Relaxed point defects in Sr2Pd6Si (R-3m)

Each is one defect in a periodic cell, named by the atoms that it adds and removes. Nearby atoms may have rearranged, and its site needn't be the most stable one. Unless it was free, the lattice is the bulk crystal's, which may come from another functional.

One interstitial H atom (HPd24Si4Sr8), relaxed in r2SCAN with the lattice free:
37
Lattice="5.8959 3.404 -5.5903 0 6.8079 5.5904 11.7918 6.8079 5.5904" pbc="T T T"
Pd 5.897 5.116 -3.88
Pd 7.36 5.964 -1.667
Sr 8.846 8.499 -1.037
Si 2.95 5.045 -0.016
Sr 5.914 6.799 1.084
Pd 1.467 4.251 1.71
Pd 4.434 4.251 1.71
Pd 2.95 6.736 1.695
Pd 8.846 6.83 1.702
Pd 4.486 9.397 1.695
Pd 7.38 9.355 1.71
Pd 10.312 9.355 1.71
Pd 13.206 9.397 1.695
Pd 11.795 11.924 1.71
Pd 5.892 5.092 3.925
Pd 4.402 7.672 3.898
Pd 7.381 7.671 3.925
Pd 10.311 7.671 3.925
Pd 8.846 10.198 3.923
Pd 14.742 10.186 3.898
Pd 10.332 12.772 3.923
Pd 13.253 12.767 3.925
Pd 16.231 12.767 3.925
Sr 14.742 15.318 4.455
Sr 5.908 10.217 4.553
Sr 11.784 10.217 4.553
Si 0.055 6.838 5.575
Si 5.845 6.838 5.575
Si 8.846 11.914 5.612
Sr 2.95 8.51 6.698
Sr 8.846 8.528 6.674
Sr 11.778 13.607 6.674
H 14.742 15.318 7.107
Pd 7.353 11.052 7.293
Pd 10.339 11.052 7.293
Pd 11.8 11.9 9.515
Pd 13.29 14.48 9.488
